Relaxed point defects in Cu4WCa3O8 (R-3m)

Each is one defect in a periodic cell, named by the atoms that it adds and removes. Nearby atoms may have rearranged, and its site needn't be the most stable one. Unless it was free, the lattice is the bulk crystal's, which may come from another functional.

One O vacancy (Ca12Cu16O31W4, charge +2), loosely relaxed in r2SCAN:
63
Lattice="-6.8466 -3.9529 5.6533 0 7.9058 5.6533 -6.8466 3.9529 -5.6533" pbc="T T T"
Ca -5.019 5.013 -2.434
O -8.739 2.841 -1.893
O -4.957 2.768 -1.795
O -6.907 6.199 -1.767
Cu -12.881 0.624 -0.296
Cu -8.414 2.969 -0.1
Cu -6.624 0.164 0
Cu -5.345 2.623 0.003
Cu -7.146 5.96 0.035
Cu -10.09 6.131 0.012
Cu -8.745 8.44 0.038
Cu -10.498 0.111 0.075
Cu -3.841 0.104 0.065
Cu -11.992 2.799 0.059
O -8.225 3.144 1.699
O -1.36 3.065 1.707
O -4.848 9.098 1.709
O -10.399 -0.273 1.837
O -3.454 -0.316 1.806
O -6.767 0.05 1.785
O -12.275 2.984 1.827
O -5.485 3.071 1.776
O -6.915 5.584 1.802
O -10.207 6.005 1.799
O -3.322 6.013 1.825
O -8.868 9.012 1.788
Ca -3.452 3.948 2.633
Ca -8.538 1.009 2.74
Ca -10.239 3.96 2.686
Ca -5.149 6.895 2.727
W -6.858 3.946 2.828
W -0.029 3.932 2.838
Ca -6.844 9.787 2.788
W -3.461 9.876 2.832
Ca -1.797 1.044 2.88
Ca -5.168 1.008 3.013
Ca -8.569 6.891 3.03
Ca -1.757 6.903 3.104
O -8.873 -1.151 3.814
O -12.27 4.717 3.818
O -5.402 4.758 3.815
O -4.787 -1.186 3.93
O -10.123 2.084 3.912
O -3.388 2.071 3.874
O -6.904 2.348 3.921
O -1.417 4.625 3.918
O -8.268 4.697 3.909
O -6.776 7.937 3.863
O -10.292 8.328 3.947
O -3.528 8.334 3.943
Cu -8.46 -1.037 5.574
Cu -11.86 4.867 5.579
Cu -5.005 4.906 5.579
Cu -7.191 2.031 5.696
Cu -10.006 2.205 5.698
Cu -8.744 4.586 5.676
O -6.92 1.559 7.438
O -8.967 5.08 7.428
O -4.77 5.139 7.369
Ca -6.882 5.924 8.292
Ca -5.155 2.945 8.382
W -3.41 5.936 8.445
O -6.821 3.987 9.513

One O vacancy (Ca12Cu16O31W4, charge +1, atomic moments summing to 0.6 μB), loosely relaxed in r2SCAN:
63
Lattice="-6.8466 -3.9529 5.6533 0 7.9058 5.6533 -6.8466 3.9529 -5.6533" pbc="T T T"
W -10.267 1.979 -2.822
W -3.435 1.983 -2.829
Ca -5.053 4.995 -2.552
O -8.748 2.842 -1.876
O -4.929 2.78 -1.792
O -6.884 6.218 -1.773
Cu -13.25 0.371 -0.063
Cu -8.416 2.982 -0.091
Cu -6.614 0.172 -0.008
Cu -5.322 2.646 0.001
Cu -7.138 5.973 0.024
Cu -10.059 6.122 0.006
Cu -8.693 8.523 0.044
Cu -10.692 0.113 0.075
Cu -3.748 0.089 0.059
Cu -12.116 2.589 0.055
O -8.224 3.149 1.706
O -1.368 3.09 1.722
O -4.837 9.099 1.722
O -10.333 -0.306 1.831
O -3.448 -0.315 1.814
O -6.756 0.053 1.782
O -12.281 3.061 1.823
O -5.473 3.078 1.776
O -6.905 5.59 1.793
O -10.192 6.009 1.797
O -3.328 6.003 1.8
O -8.865 9.008 1.804
Ca -8.529 1.005 2.744
Ca -10.246 3.971 2.696
Ca -3.43 3.951 2.661
Ca -5.135 6.916 2.725
Ca -1.754 1.033 2.834
W -0.005 3.948 2.817
W -6.849 3.956 2.819
Ca -6.837 9.829 2.76
Ca -5.146 0.997 3.016
Ca -8.565 6.911 3.035
Ca -1.741 6.907 3.071
O -8.84 -1.168 3.828
O -12.268 4.766 3.829
O -5.398 4.774 3.814
O -6.768 7.964 3.849
O -4.81 -1.211 3.925
O -10.16 2.06 3.875
O -3.357 2.051 3.863
O -6.891 2.355 3.914
O -8.261 4.702 3.91
O -1.41 4.65 3.919
O -10.304 8.313 3.945
O -3.506 8.321 3.935
Cu -8.379 -1.125 5.586
Cu -5.007 4.942 5.575
Cu -11.924 4.985 5.59
Cu -7.183 2.064 5.691
Cu -10.022 2.182 5.668
Cu -8.721 4.577 5.68
O -6.92 1.592 7.433
O -8.943 5.067 7.429
O -4.765 5.148 7.363
Ca -6.852 5.924 8.322
Ca -5.141 2.968 8.388
O -6.802 3.997 9.5

One Ca vacancy (Ca11Cu16O32W4, charge -2), loosely relaxed in r2SCAN:
63
Lattice="-6.8466 -3.9529 5.6533 0 7.9058 5.6533 -6.8466 3.9529 -5.6533" pbc="T T T"
O -6.897 3.962 -3.861
O -8.862 2.812 -1.775
O -4.831 2.776 -1.807
O -6.815 6.263 -1.783
Cu -5.225 2.925 -0.057
Cu -10.238 0.012 0.004
Cu -6.803 0.034 -0.006
Cu -3.385 0.009 0.001
Cu -0.105 0.036 -0.003
Cu -8.593 3.06 0.002
Cu -6.799 5.948 0.002
Cu -5.027 8.654 0.002
Cu -8.524 8.893 0.028
Cu -10.302 5.788 0.077
O -5.608 3.165 1.674
O -1.239 3.154 1.691
O -3.444 6.202 1.666
O -10.262 -0.383 1.755
O -3.419 -0.341 1.76
O -6.821 0.006 1.792
O -12.214 3.144 1.775
O -8.323 3.132 1.792
O -6.865 5.604 1.781
O -4.825 9.032 1.774
O -8.878 9.081 1.782
O -10.28 5.995 1.859
W -3.425 -1.932 2.848
Ca -11.991 0.994 2.769
Ca -8.554 0.99 2.813
Ca -5.107 1.109 2.777
Ca -1.746 1.108 2.818
Ca -10.271 3.959 2.799
W -6.839 3.958 2.823
Ca -1.744 6.801 2.849
Ca -6.849 9.884 2.799
Ca -5.11 6.803 2.892
Ca -11.989 6.913 2.903
Ca -8.553 6.917 2.862
O -10.286 1.943 3.79
O -8.331 4.764 3.85
O -8.864 -1.189 3.862
O -4.836 -1.133 3.863
O -6.866 2.312 3.871
O -12.207 4.75 3.866
O -6.823 7.925 3.851
O -10.266 8.298 3.903
O -3.418 8.25 3.893
O -3.441 1.751 3.976
O -5.589 4.729 3.964
O -1.254 4.74 3.955
Cu -8.458 -1.067 5.614
Cu -5.103 -0.842 5.635
Cu -10.323 2.217 5.564
Cu -8.638 4.756 5.639
Cu -6.808 1.985 5.653
Cu -5.172 4.902 5.694
O -6.814 1.651 7.435
O -8.868 5.085 7.414
O -4.821 5.115 7.447
W -10.268 5.885 8.446
W -6.847 0.005 8.478
Ca -6.848 5.928 8.454
O -6.898 3.967 9.507

One Cu vacancy (Ca12Cu15O32W4, charge -1), relaxed in r2SCAN:
63
Lattice="-6.8466 -3.9529 5.6533 0 7.9058 5.6533 -6.8466 3.9529 -5.6533" pbc="T T T"
O -6.849 3.953 -3.858
Ca -6.847 1.976 -2.826
O -8.853 2.81 -1.764
O -4.843 2.781 -1.784
O -6.85 6.286 -1.771
Cu -3.423 0 0.001
Cu -0.081 0.001 -0.001
Cu -5.151 2.887 -0.008
Cu -1.695 2.885 -0.009
Cu -8.541 3.035 0
Cu -10.269 5.894 0.001
Cu -6.847 5.929 0.001
Cu -5.153 8.823 0.002
O -10.273 -0.375 1.786
O -3.423 -0.372 1.769
O -6.841 -0.001 1.798
O -12.293 3.147 1.778
O -8.248 3.146 1.778
O -5.441 3.14 1.763
O -1.406 3.139 1.763
O -6.843 5.572 1.772
O -10.269 5.929 1.801
O -3.423 5.925 1.798
O -4.84 9.047 1.765
O -8.851 9.077 1.786
Ca -6.846 -1.977 2.827
W -10.271 -1.917 2.751
Ca -11.969 0.972 2.796
Ca -8.572 0.971 2.796
Ca -5.113 0.966 2.799
Ca -1.733 0.967 2.797
Ca -10.27 3.952 2.827
W -6.834 3.952 2.827
Ca -3.424 3.953 2.827
W -0.013 3.953 2.827
Ca -11.968 6.934 2.859
Ca -8.571 6.933 2.859
Ca -5.114 6.938 2.858
Ca -1.734 6.939 2.856
W -10.27 9.824 2.904
O -8.85 -1.172 3.868
O -4.836 -1.145 3.892
O -10.271 1.977 3.853
O -3.424 1.98 3.857
O -6.844 2.332 3.882
O -12.292 4.759 3.876
O -8.247 4.758 3.877
O -5.441 4.765 3.891
O -1.406 4.765 3.893
O -6.845 7.904 3.859
O -10.268 8.28 3.867
O -3.424 8.277 3.885
Cu -5.152 -0.919 5.654
Cu -10.271 2.012 5.653
Cu -6.847 1.976 5.654
Cu -8.542 4.872 5.654
Cu -5.151 5.02 5.663
Cu -1.697 5.017 5.664
Cu -6.766 7.903 5.655
O -6.85 1.62 7.426
O -8.858 5.097 7.416
O -4.842 5.123 7.439
O -6.852 3.952 9.51

One W vacancy (Ca12Cu16O32W3, charge -6), loosely relaxed in r2SCAN:
63
Lattice="-6.8466 -3.9529 5.6533 0 7.9058 5.6533 -6.8466 3.9529 -5.6533" pbc="T T T"
O -6.863 3.98 -3.84
O -4.867 2.805 -1.954
O -8.816 2.786 -1.902
O -6.836 6.214 -1.856
Cu -5.081 2.849 -0.166
Cu -8.6 2.762 -0.106
Cu -7.008 0.042 -0.034
Cu -9.653 0.104 0.012
Cu -3.536 0.138 0.015
Cu -0.06 0.116 0.039
Cu -6.801 6.098 -0.045
Cu -4.849 8.325 -0.024
O -8.703 2.853 1.623
O -5.006 2.863 1.563
O -10.218 -0.321 1.727
O -6.888 -0.131 1.733
O -12.289 3.107 1.709
O -1.413 3.088 1.717
O -10.438 6.079 1.667
O -6.826 6.093 1.698
O -3.3 6.085 1.682
O -8.895 9.041 1.691
O -4.809 9.029 1.7
O -3.428 -0.327 1.752
Ca -3.482 3.987 2.637
Ca -10.246 3.991 2.651
Ca -6.853 9.837 2.668
Ca -11.95 1.013 2.765
Ca -5.192 1.047 2.768
Ca -1.739 1.006 2.846
Ca -8.564 6.887 2.752
Ca -5.141 6.905 2.834
Ca -6.844 -1.993 2.886
Ca -8.51 1.056 2.864
Ca -1.843 6.822 3.147
Ca -11.817 6.808 3.218
O -8.893 -1.161 3.84
O -4.806 -1.134 3.834
O -10.339 2.029 3.808
O -3.405 2.029 3.79
O -6.887 7.995 3.84
O -12.315 4.584 3.899
O -1.408 4.59 3.877
O -10.179 8.395 3.939
O -3.478 8.387 3.907
O -9.616 5.529 4.141
O -6.814 1.422 4.177
O -4.141 5.474 4.159
Cu -8.506 -1.036 5.592
Cu -5.232 -0.919 5.572
Cu -10.327 2.18 5.578
Cu -3.451 2.198 5.559
Cu -2.042 4.441 5.602
Cu -4.536 5.17 5.832
Cu -9.165 5.251 5.806
Cu -6.811 1.365 5.911
O -8.765 4.985 7.56
O -4.91 4.966 7.6
O -6.839 1.755 7.686
W -6.856 -0.014 8.446
W -10.263 5.942 8.36
W -3.425 5.924 8.416
O -6.846 3.921 9.581

One interstitial Ca atom (Ca13Cu16O32W4, charge +2), relaxed in r2SCAN:
65
Lattice="-6.8466 -3.9529 5.6533 0 7.9058 5.6533 -6.8466 3.9529 -5.6533" pbc="T T T"
O -6.844 3.972 -3.918
W -10.236 1.961 -2.773
W -3.452 1.96 -2.772
Ca -8.533 4.939 -2.846
Ca -5.155 4.939 -2.845
O -6.844 6.293 -1.774
O -8.777 2.737 -1.704
O -4.909 2.739 -1.704
Ca -6.85 1.844 0.03
Cu -9.186 3.551 0.019
Cu -4.507 3.552 0.021
Cu -6.847 5.921 -0.008
Cu -11.822 3.067 0.05
Cu -1.869 3.07 0.052
Cu -10.232 5.775 0.05
Cu -3.451 5.772 0.051
O -6.845 0.099 1.624
O -8.236 3.107 1.66
O -5.456 3.106 1.658
O -10.311 -0.374 1.809
O -3.378 -0.373 1.809
O -12.261 3.152 1.804
O -1.429 3.153 1.806
O -6.845 5.563 1.766
O -10.233 5.887 1.834
O -3.453 5.885 1.835
O -8.889 9.04 1.773
O -4.8 9.04 1.775
Ca -6.844 9.851 2.531
W -6.846 3.924 2.784
Ca -6.845 -1.936 2.878
Ca -8.599 0.949 2.875
Ca -5.091 0.95 2.873
Ca -10.291 3.943 2.949
Ca -8.544 6.91 2.858
Ca -5.144 6.908 2.855
Ca -3.397 3.944 2.952
O -6.845 2.295 3.829
O -8.89 -1.144 3.916
O -4.799 -1.144 3.914
O -10.284 1.929 3.918
O -3.405 1.928 3.917
O -8.216 4.725 3.893
O -5.474 4.723 3.892
O -12.306 4.798 3.888
O -1.38 4.798 3.889
O -10.275 8.252 3.917
O -3.416 8.251 3.917
O -6.844 8.018 3.976
Cu -6.846 1.947 5.61
Cu -6.834 7.096 5.622
Cu -12.002 5.011 5.653
Cu -8.456 5.035 5.677
Cu -5.234 5.035 5.677
Cu -1.685 5.012 5.653
Cu -10.366 7.833 5.676
Cu -3.327 7.833 5.676
O -6.844 1.597 7.381
O -8.879 5.165 7.44
O -4.81 5.166 7.44
Ca -8.549 2.972 8.44
Ca -5.139 2.971 8.439
W -6.844 0.007 8.475
O -6.844 3.972 9.456
Cu -6.842 3.908 11.249

One interstitial Ca atom (Ca13Cu16O32W4, charge +1, atomic moments summing to 0.9 μB), loosely relaxed in r2SCAN:
65
Lattice="-6.8466 -3.9529 5.6533 0 7.9058 5.6533 -6.8466 3.9529 -5.6533" pbc="T T T"
O -6.845 3.983 -3.92
W -10.245 1.96 -2.774
W -3.446 1.959 -2.773
Ca -8.533 4.939 -2.846
Ca -5.155 4.939 -2.844
O -6.843 6.291 -1.772
O -8.784 2.752 -1.719
O -4.904 2.751 -1.716
Cu -11.835 3.064 0.041
Cu -1.855 3.063 0.044
Cu -9.166 3.572 0.008
Cu -4.523 3.569 0.01
Cu -10.228 5.792 0.045
Cu -3.455 5.788 0.045
Cu -6.845 5.909 -0.004
Ca -6.848 1.834 0.058
O -6.845 0.094 1.626
O -8.282 3.045 1.643
O -5.409 3.045 1.643
O -10.305 -0.372 1.809
O -3.386 -0.371 1.808
O -12.264 3.15 1.799
O -1.426 3.15 1.802
O -6.845 5.6 1.782
O -10.236 5.91 1.829
O -3.451 5.906 1.83
O -8.889 9.036 1.779
O -4.803 9.038 1.779
Ca -6.845 9.858 2.541
Ca -6.846 -1.934 2.833
W -6.845 3.938 2.799
Ca -8.586 0.968 2.86
Ca -5.103 0.969 2.86
Ca -10.248 3.94 2.919
Ca -3.44 3.938 2.92
Ca -8.536 6.906 2.889
Ca -5.153 6.905 2.884
O -6.844 2.277 3.823
O -8.88 -1.147 3.909
O -4.811 -1.146 3.907
O -10.292 1.93 3.912
O -3.394 1.928 3.913
O -5.429 4.749 3.891
O -12.297 4.788 3.889
O -8.259 4.75 3.893
O -1.388 4.788 3.891
O -3.425 8.249 3.928
O -10.266 8.252 3.93
O -6.843 8.066 3.99
Cu -6.847 1.975 5.614
Cu -6.831 7.031 5.618
Cu -11.996 4.987 5.658
Cu -8.39 5.027 5.694
Cu -5.294 5.021 5.693
Cu -1.695 4.983 5.658
Cu -10.342 7.84 5.685
Cu -3.351 7.838 5.684
O -6.844 1.598 7.385
O -8.899 5.144 7.454
O -4.792 5.143 7.454
W -6.844 0.007 8.477
Ca -8.558 2.969 8.45
Ca -5.132 2.97 8.45
O -6.846 3.979 9.455
Cu -6.844 3.929 11.247

One interstitial Cu atom (Ca12Cu17O32W4, charge +1), relaxed in r2SCAN:
65
Lattice="-6.8466 -3.9529 5.6533 0 7.9058 5.6533 -6.8466 3.9529 -5.6533" pbc="T T T"
O -6.846 3.802 -3.885
W -6.844 7.912 -2.817
Ca -6.843 1.969 -2.605
O -8.92 2.847 -1.76
O -4.767 2.851 -1.761
O -6.844 6.235 -1.847
Cu -6.845 5.796 -0.099
Cu -11.769 3.207 0.044
Cu -8.782 3.227 0.022
Cu -4.903 3.239 0.02
Cu -1.92 3.205 0.044
Cu -10.24 5.614 0.025
Cu -3.452 5.616 0.022
Cu -8.308 9.214 0.033
Cu -5.383 9.215 0.035
Cu -6.848 11.565 -0.025
Cu -6.836 1.911 0.815
O -10.239 -0.376 1.72
O -3.449 -0.378 1.722
O -6.845 0.061 1.711
O -6.844 5.458 1.671
O -8.323 3.123 1.814
O -5.367 3.121 1.811
O -12.245 3.194 1.801
O -1.444 3.193 1.802
O -10.287 5.8 1.809
O -3.406 5.799 1.807
O -8.831 9.133 1.784
O -4.859 9.131 1.787
Ca -8.572 6.913 2.65
Ca -11.992 0.976 2.669
Ca -1.698 0.975 2.674
Ca -5.118 6.913 2.655
W -10.262 9.877 2.822
W -3.428 9.879 2.822
Ca -8.62 0.945 2.897
Ca -5.068 0.943 2.9
W -6.845 3.983 2.878
Ca -6.844 -1.962 2.967
Ca -10.303 3.937 3.036
Ca -3.386 3.934 3.036
O -6.844 2.307 3.845
O -6.846 7.741 3.784
O -10.246 8.227 3.822
O -3.44 8.228 3.823
O -8.886 -1.152 3.919
O -4.801 -1.154 3.921
O -10.345 1.878 3.893
O -3.345 1.876 3.896
O -12.335 4.805 3.921
O -8.202 4.814 3.906
O -5.483 4.809 3.906
O -1.354 4.806 3.918
Cu -6.845 1.909 5.607
Cu -6.846 7.612 5.569
Cu -10.227 7.82 5.587
Cu -3.459 7.821 5.588
Cu -8.373 5.219 5.678
Cu -5.311 5.21 5.679
O -6.844 1.599 7.379
O -8.815 5.168 7.442
O -4.875 5.165 7.445
Ca -8.548 2.956 8.394
Ca -5.143 2.956 8.399
O -6.848 3.906 9.497

One interstitial W atom (Ca12Cu16O32W5, charge +6), loosely relaxed in r2SCAN:
65
Lattice="-6.8466 -3.9529 5.6533 0 7.9058 5.6533 -6.8466 3.9529 -5.6533" pbc="T T T"
O -6.406 4.191 -3.976
W -5.191 4.906 -2.757
O -8.812 2.835 -1.952
O -5.183 3.347 -1.693
O -6.55 5.758 -1.726
Cu -8.48 3.079 -0.183
Cu -13.383 0.108 -0.136
Cu -6.677 0.079 -0.063
Cu -5.6 2.198 -0.092
Cu -7.733 5.896 -0.11
Cu -10.104 5.97 -0.066
Cu -10.607 0.124 -0.023
Cu -3.823 0.176 -0.038
Cu -11.99 2.605 0.002
Cu -8.559 8.476 -0.017
Ca -5.058 4.979 0.211
O -8.207 3.177 1.614
O -5.415 3.161 1.627
O -6.813 5.579 1.619
O -3.418 5.919 1.557
O -3.478 -0.348 1.677
O -6.807 0.007 1.717
O -1.257 3.065 1.679
O -10.213 5.928 1.716
O -8.878 9.02 1.691
O -4.841 9.261 1.688
O -10.553 -0.107 1.839
O -12.196 2.77 1.849
Ca -1.723 0.918 2.604
Ca -8.536 1.038 2.578
Ca -10.216 3.94 2.626
W -6.831 3.96 2.728
Ca -6.918 9.907 2.658
Ca -3.369 3.915 2.847
Ca -5.136 6.987 2.804
Ca -5.113 0.958 2.907
Ca -8.565 6.943 2.905
Ca -1.732 6.88 2.901
O -8.984 -1.036 3.794
O -10.559 1.792 3.807
O -3.278 1.947 3.798
O -6.904 2.337 3.787
O -12.233 4.634 3.792
O -8.257 4.706 3.795
O -5.423 4.787 3.752
O -6.781 8.022 3.805
O -10.293 8.297 3.848
O -3.553 8.52 3.85
O -4.795 -1.209 3.868
O -1.238 4.502 3.868
Cu -8.466 -0.94 5.539
Cu -9.583 2.309 5.486
Cu -5.12 5.019 5.529
Cu -11.93 5.131 5.526
Cu -7.028 1.994 5.556
Cu -8.61 4.76 5.562
O -6.802 1.549 7.319
O -4.81 5.144 7.309
O -8.881 5.158 7.327
W -6.763 0.031 8.327
Ca -5.07 3.02 8.347
W -10.183 5.963 8.308
Ca -6.764 5.945 8.417
W -3.421 5.93 8.386
O -6.851 3.915 9.422

One interstitial W atom (Ca12Cu16O32W5, charge +5, atomic moments summing to 1 μB), loosely relaxed in r2SCAN:
65
Lattice="-6.8466 -3.9529 5.6533 0 7.9058 5.6533 -6.8466 3.9529 -5.6533" pbc="T T T"
O -6.45 4.173 -3.938
O -8.819 2.822 -1.931
O -4.962 3.152 -1.812
O -6.602 5.992 -1.828
Cu -8.49 3.045 -0.16
Cu -13.407 0.117 -0.127
Cu -6.665 0.09 -0.054
Cu -5.473 2.18 -0.106
Cu -10.081 6.014 -0.053
Cu -7.668 6.011 -0.116
Cu -10.586 0.134 -0.032
Cu -3.824 0.117 -0.014
Cu -11.987 2.625 -0.018
Cu -8.627 8.48 -0.002
Ca -5.082 4.941 0.122
O -3.454 5.901 1.525
O -8.223 3.161 1.636
O -5.425 3.153 1.62
O -6.817 5.561 1.604
O -3.465 -0.343 1.708
O -6.788 0.02 1.727
O -1.281 3.073 1.687
O -10.201 5.95 1.729
O -8.869 9.019 1.718
O -4.841 9.231 1.693
O -10.51 -0.1 1.809
O -12.179 2.804 1.817
Ca -8.528 1.019 2.599
Ca -10.224 3.957 2.626
Ca -1.706 0.941 2.655
W -6.838 3.953 2.729
Ca -6.889 9.912 2.687
W -10.279 -1.92 2.777
W -11.965 0.993 2.772
W -13.644 3.919 2.773
Ca -3.377 3.913 2.801
Ca -1.742 6.89 2.842
Ca -5.146 6.976 2.766
Ca -5.106 0.959 2.921
Ca -8.562 6.947 2.927
O -5.418 4.781 3.743
O -4.818 -1.22 3.848
O -8.926 -1.058 3.796
O -10.56 1.804 3.811
O -3.289 1.972 3.812
O -6.894 2.341 3.806
O -12.228 4.678 3.794
O -8.247 4.707 3.821
O -6.772 8.007 3.812
O -10.308 8.282 3.839
O -1.299 4.547 3.888
O -3.556 8.447 3.88
Cu -8.449 -0.949 5.549
Cu -9.607 2.341 5.47
Cu -5.097 4.998 5.519
Cu -11.934 5.095 5.546
Cu -7.019 1.955 5.573
Cu -8.644 4.811 5.587
O -6.801 1.471 7.323
O -4.806 5.135 7.301
O -8.978 5.232 7.333
Ca -5.104 2.988 8.349
Ca -6.806 5.935 8.389
W -3.427 5.922 8.394
O -6.875 3.915 9.421

O in place of one Ca atom (Ca11Cu16O33W4, charge -2), loosely relaxed in r2SCAN:
64
Lattice="-6.8466 -3.9529 5.6533 0 7.9058 5.6533 -6.8466 3.9529 -5.6533" pbc="T T T"
O -7.004 3.945 -3.859
W -10.276 1.987 -2.794
W -6.824 7.862 -2.827
Ca -8.603 5.038 -2.654
O -4.845 2.805 -1.834
O -6.738 6.216 -1.759
O -8.864 2.75 -1.725
Cu -3.728 6.162 -0.193
Cu -5.242 3.042 -0.089
Cu -9.866 0.001 0.026
Cu -3.026 0.019 0.025
Cu -0.307 0.03 0.002
Cu -7.088 0.068 0.01
Cu -1.574 2.661 0.016
Cu -6.516 5.907 0.033
Cu -5.043 8.603 0.036
Cu -8.488 8.989 0.012
Cu -8.47 2.701 0.051
O -3.611 6.584 1.536
O -12.205 3.129 1.724
O -1.223 3.058 1.742
O -5.627 3.152 1.658
O -10.202 -0.395 1.772
O -3.367 -0.37 1.772
O -6.897 -0.023 1.793
O -8.319 3.029 1.831
O -6.787 5.569 1.817
O -10.367 6.011 1.84
O -4.845 9.036 1.801
O -8.881 9.081 1.762
O -3.464 5.381 2.456
Ca -12.005 0.955 2.613
Ca -5.114 1.073 2.658
Ca -10.27 3.93 2.714
Ca -8.556 6.896 2.733
W -6.847 3.902 2.849
Ca -1.734 6.759 2.768
W -3.428 9.823 2.808
Ca -6.86 9.867 2.804
Ca -8.551 0.936 2.961
Ca -11.982 6.87 3.079
Ca -5.131 6.737 3.155
O -10.364 1.904 3.736
O -4.865 -1.135 3.819
O -8.378 4.771 3.793
O -8.858 -1.252 3.906
O -6.834 2.249 3.886
O -12.15 4.67 3.885
O -6.915 7.911 3.875
O -10.21 8.279 3.933
O -3.388 8.26 3.922
O -3.557 1.778 3.978
O -1.154 4.725 3.983
O -5.687 4.611 4.091
Cu -5.139 -0.758 5.577
Cu -8.642 4.982 5.576
Cu -6.435 1.939 5.664
Cu -3.74 1.992 5.713
Cu -5.088 4.499 5.787
O -6.766 1.605 7.448
O -8.88 5.105 7.375
O -4.806 5.024 7.506
Ca -6.856 5.884 8.423
O -6.964 3.938 9.519

O in place of one Cu atom (Ca12Cu15O33W4, charge -1), loosely relaxed in r2SCAN:
64
Lattice="-6.8466 -3.9529 5.6533 0 7.9058 5.6533 -6.8466 3.9529 -5.6533" pbc="T T T"
O -6.85 3.85 -3.907
W -10.269 1.959 -2.758
W -6.813 7.923 -2.755
Ca -6.84 1.979 -2.669
O -6.832 6.222 -1.815
O -4.787 2.813 -1.712
O -8.882 2.858 -1.729
Cu -3.42 5.588 -0.062
Cu -6.871 5.762 -0.064
Cu -6.914 11.596 -0.051
Cu -11.792 3.292 0.046
Cu -8.749 3.295 0.045
Cu -10.268 5.63 0.003
Cu -4.972 3.263 0.054
Cu -1.875 3.268 0.051
O -10.273 -0.507 1.698
O -3.423 -0.341 1.749
O -6.84 -0.104 1.747
O -6.892 5.538 1.735
O -3.422 5.793 1.729
O -12.228 3.201 1.827
O -8.314 3.201 1.827
O -5.435 3.201 1.823
O -1.414 3.202 1.822
O -10.272 5.805 1.802
O -4.827 9.102 1.828
O -8.806 9.171 1.781
Ca -11.989 0.965 2.664
Ca -8.552 0.964 2.66
Ca -5.124 0.979 2.703
Ca -1.723 0.979 2.7
Ca -5.151 6.879 2.651
Ca -8.577 6.955 2.721
W -6.882 3.969 2.9
W -3.422 9.735 2.934
Ca -6.854 -1.973 2.984
Ca -3.424 3.945 3.004
Ca -10.271 3.944 3.051
O -10.27 8.263 3.714
O -10.27 1.825 3.794
O -6.863 2.268 3.838
O -6.821 7.81 3.808
O -3.424 8.059 3.848
O -8.906 -1.138 3.939
O -4.808 -1.097 3.927
O -3.423 1.891 3.866
O -5.47 4.824 3.909
O -1.376 4.825 3.908
O -12.347 4.79 3.999
O -8.195 4.789 4
Cu -8.834 5.647 5.549
Cu -6.833 1.812 5.589
Cu -11.722 5.647 5.558
Cu -6.776 7.641 5.603
Cu -3.426 7.675 5.612
Cu -5.265 5.333 5.654
Cu -1.58 5.333 5.652
O -10.273 6.964 5.912
O -6.803 1.587 7.388
O -4.887 5.217 7.437
O -8.87 5.15 7.477
Ca -8.542 2.928 8.305
Ca -5.119 3.002 8.377
O -6.874 3.859 9.461

O in place of one Cu atom (Ca12Cu15O33W4, charge -3), loosely relaxed in r2SCAN:
64
Lattice="-6.8466 -3.9529 5.6533 0 7.9058 5.6533 -6.8466 3.9529 -5.6533" pbc="T T T"
O -6.866 3.849 -3.847
Ca -6.847 1.954 -2.652
O -8.911 2.771 -1.798
O -4.794 2.787 -1.769
O -6.859 6.243 -1.806
Cu -11.634 3.122 0.017
Cu -8.914 3.07 0.018
Cu -4.875 3.2 0.025
Cu -1.984 3.154 0.038
Cu -10.335 5.62 0.03
Cu -3.487 5.59 0.03
Cu -6.732 5.855 -0.032
Cu -5.358 8.903 0.044
Cu -8.356 9.165 0.027
Cu -6.963 11.59 0.014
O -10.28 2.151 1.168
O -10.285 -0.595 1.615
O -12.586 3.255 1.621
O -7.984 3.253 1.635
O -3.427 -0.42 1.709
O -6.874 -0.105 1.808
O -1.578 3.15 1.834
O -5.289 3.158 1.824
O -6.768 5.598 1.767
O -10.296 5.781 1.827
O -3.446 5.802 1.814
O -8.789 9.044 1.781
O -4.916 9.004 1.808
Ca -11.86 1.004 2.404
Ca -8.717 0.995 2.443
Ca -5.129 0.921 2.736
Ca -1.741 0.922 2.775
Ca -10.283 3.776 2.821
W -6.789 3.918 2.833
W -0.073 3.918 2.831
Ca -11.994 6.864 2.817
Ca -8.563 6.86 2.761
Ca -5.121 6.893 2.823
W -10.278 9.768 2.864
Ca -6.868 -1.993 3.011
Ca -3.435 3.927 3.055
O -6.832 2.286 3.848
O -10.266 8.188 3.776
O -3.416 8.172 3.83
O -8.925 -1.152 3.889
O -4.792 -1.172 3.854
O -10.309 1.772 3.904
O -3.449 1.841 3.892
O -12.328 4.705 3.891
O -8.225 4.721 3.878
O -5.416 4.816 3.927
O -1.444 4.832 3.904
O -6.877 7.805 3.884
Cu -6.809 1.893 5.624
Cu -3.388 7.792 5.592
Cu -8.329 5.027 5.682
Cu -5.368 5.144 5.71
Cu -6.813 7.619 5.669
O -6.91 1.646 7.422
O -8.797 5.071 7.447
O -4.937 5.081 7.462
Ca -8.589 2.944 8.411
W -10.281 5.938 8.424
O -6.87 3.857 9.536
